Relaxed crystal structures

LiCrO2 (P-3m1), relaxed in r2SCAN+U:
{"group": "P-3m1", "cell": {"a": 2.862, "c": 5.021}, "sites": [["Li", "1b", 0, 0, 0.5], ["Cr", "1a", 0, 0, 0], ["O", "2d", "1/3", "2/3", 0.223]]}

FeCrO3 (Pnma), relaxed in r2SCAN+U:
{"group": "Pnma", "cell": {"a": 5.955, "b": 3.034, "c": 11.935}, "sites": [["Fe", "4c", 0.3827, 0.25, 0.1565], ["Cr", "4c", 0.8708, 0.75, 0.0888], ["O", "4c", 0.6602, 0.25, 0.083], ["O", "4c", 0.099, 0.25, 0.0775], ["O", "4c", 0.3772, 0.75, 0.246]]}

LiCrO2 (R-3m), relaxed in r2SCAN+U:
{"group": "R-3m", "cell": {"a": 2.88, "c": 29.474}, "sites": [["Li", "3a", 0, 0, 0], ["Li", "3b", 0, 0, 0.5], ["Cr", "6c", 0, 0, 0.0851], ["O", "6c", 0, 0, 0.2111], ["O", "6c", 0, 0, 0.3807]]}

FeCrO3 (C2/m), relaxed in HSE06:
{"group": "C2/m", "cell": {"a": 12.368, "b": 3.026, "c": 5.917, "beta": 104.17}, "sites": [["Fe", "4i", 0.0918, 0, 0.8013], ["Cr", "4i", 0.6608, 0, 0.3269], ["O", "4i", 0.1631, 0, 0.1168], ["O", "4i", 0.1739, 0, 0.5626], ["O", "4i", 0.4961, 0, 0.2547]]}
